Tetragonal KLiHfN2 from first principles

This crystal was derived from KLiTiN2 (P-4m2; itself a randomly generated crystal) by replacing Ti by Hf.

PBE: plane-wave DFT (VASP), gave the structure
PBE0@PBE: hybrid DFT (GPAW), at the PBE geometry
PET-OMat-S: machine-learned potential, relaxed for itself
r2SCAN: meta-GGA DFT (VASP), at the PBE geometry

Computing times, on virtual CPUs of a shared server
Method | k-points | One run
PBE (VASP) | 10×10×6 | not given
r2SCAN (VASP) | 10×10×6 | not given
PBE0@PBE (GPAW) | 6×6×3 | 2.5 min on 6 CPUs
PET-OMat-S | n/a | under 1 s on 1 CPU
One run is the wall time to compute the 5-atom cell from scratch, at fixed geometry with those k-points, plus any analysis of its bands, orbitals and charges, which differs between methods.

In PBE, the valence edge lies off the points of symmetry and was only roughly located, which at times puts the hole mass 10% or more off.

{"space_group": "P-4m2 (No. 115)", "abc_angstrom": [3.761, 3.761, 6.194], "angles": [90, 90, 90], "sites": [["Li", "1d", 0, 0, 0.5], ["N", "2g", 0.5, 0, 0.3548], ["K", "1a", 0, 0, 0], ["Hf", "1c", 0.5, 0.5, 0.5]]}

At 0 K, PET-OMat-S finds no imaginary vibration in a supercell of 40 atoms.

Property | Method and value
Band gap (eV) | PBE gives 1.77, PBE0@PBE gives 3.42, r2SCAN gives 2.11
Formation energy (eV/atom) | PBE gives −0.922, PET-OMat-S gives −0.960
Volume per atom (Å³) | PBE gives 17.52, PET-OMat-S gives 17.53
Bulk modulus (GPa) | PET-OMat-S gives 59
Harmonic-mean electron mass (m_e) | PBE gives 0.542
Harmonic-mean hole mass (m_e) | PBE gives 1.12

In PBE the gap is indirect; the valence edge is mainly N p.